Relaxed structures: CF on TiNBr

In the stack, the two sheets are strained by up to about 3% to share a cell.

The stack (Br8C18F18N8Ti8), relaxed in r2SCAN+rVV10:
60
Lattice="7.7487 0 0 -3.8389 6.7309 0 0 0 25.726" pbc="T T F"
Br 3.874 0 6.998
Br 0.977 1.683 6.998
Br -1.919 3.365 6.998
Br 2.932 5.048 6.998
Ti 2.426 0.841 8.977
Ti -0.471 2.524 8.977
Ti 4.381 4.207 8.977
Ti 1.484 5.889 8.977
N 6.3 0.841 9.396
N 3.403 2.524 9.396
N 0.507 4.207 9.396
N -2.39 5.89 9.396
N 3.874 0 10.084
N 0.977 1.683 10.084
N -1.919 3.365 10.084
N 2.932 5.048 10.084
Ti 0 0 10.503
Ti 4.852 1.683 10.503
Ti 1.955 3.366 10.503
Ti -0.942 5.048 10.503
Br 6.301 0.841 12.483
Br 3.404 2.525 12.482
Br 0.506 4.207 12.483
Br -2.391 5.889 12.479
F 0.318 1.666 15.488
F 2.9 1.665 15.49
F 5.483 1.666 15.49
F -0.963 3.909 15.489
F 1.622 3.909 15.49
F 4.205 3.91 15.489
F -2.241 6.154 15.493
F 0.341 6.153 15.488
F 2.925 6.152 15.489
C 0.318 1.666 16.865
C 2.901 1.665 16.867
C 5.484 1.666 16.867
C -0.962 3.909 16.866
C 1.622 3.909 16.867
C 4.204 3.91 16.866
C -2.241 6.153 16.87
C 0.341 6.153 16.865
C 2.925 6.153 16.866
C 0.31 0.17 17.349
C 5.476 0.17 17.349
C -0.97 2.414 17.349
C 1.613 2.414 17.349
C 4.196 2.414 17.349
C -2.249 4.657 17.35
C 0.333 4.657 17.349
C 2.916 4.657 17.349
C 2.893 0.17 17.35
F 0.31 0.17 18.726
F 2.893 0.17 18.726
F 5.475 0.17 18.726
F -0.97 2.414 18.726
F 1.613 2.414 18.726
F 4.196 2.414 18.726
F -2.249 4.657 18.726
F 0.334 4.657 18.726
F 2.916 4.657 18.726
